Computed properties of Rb2AuBi (Cmcm)

This crystal was modelled from Rb2AgBi (Cmcm; itself a constructed crystal) by replacing Ag by Au.

Method
The geometry is from HSE06 (our DFT code, 420 eV cutoff) under symmetry constraints. Values from r2SCAN (our DFT code), r2SCAN+SOC (our DFT code) and the machine-learned potential PET-OMat-S follow a separate relaxation.

Computing times, on virtual CPUs of a shared AMD EPYC server
Method | k-points | One run
HSE06 (our DFT code) | 4×4×4 | 57 s on 4 CPUs
r2SCAN (our DFT code) | 4×4×4 | 61 s on 1 CPU
r2SCAN+SOC (our DFT code) | 4×4×4 | 70 s on 2 CPUs
TASK (VASP) | 4×4×4 | not given
DD-PBE0 (our DFT code) | 2×2×2 | 47 s on 1 CPU
PET-OMat-S | n/a | under 1 s on 1 CPU
One run is the wall time to compute the 8-atom cell from scratch, at fixed geometry with those k-points, plus any analysis of its bands, orbitals and charges, which differs between methods. One run of DD-PBE0 (our DFT code) leaves out the run for its permittivity.

Properties
Property | Method and value
Band gap (eV) | HSE06 gives 1.28, r2SCAN gives 1.16, r2SCAN+SOC gives 1.14
Formation energy (eV/atom) | HSE06 gives −0.461, r2SCAN gives −0.519, r2SCAN+SOC gives −0.496, PET-OMat-S gives −0.417
Volume per atom (Å³) | HSE06 gives 40.39, r2SCAN gives 39.78, r2SCAN+SOC gives 39.61, PET-OMat-S gives 41.53
Bulk modulus (GPa) | PET-OMat-S gives 14
Harmonic-mean electron mass (m_e) | r2SCAN gives 0.225, r2SCAN+SOC gives 0.254
Shear modulus (GPa) | PET-OMat-S gives 6
Debye temperature from elasticity (K) | PET-OMat-S gives 100
Highest TO phonon at Γ (cm⁻¹) | HSE06 gives 147, r2SCAN gives 147, PET-OMat-S gives 138

TASK in the program VASP disagrees on the harmonic-mean electron mass, giving 0.549 m_e. Local-orbital LDA in the program SIESTA disagrees on the volume per atom, giving 34.97 Å³.

Stability
At 0 K, HSE06 finds no imaginary vibration at the zone centre, though PBEsol in our DFT code finds a vibration that is very soft or unstable.

Structure
The crystal is orthorhombic, Cmcm (No. 63), with a = 11.288 Å, b = 8.047 Å, c = 7.114 Å. Its sites are Rb 8g (0.1677, 0.321, 1/4); Au 4a (0, 0, 0); Bi 4c (0, 0.740, 1/4).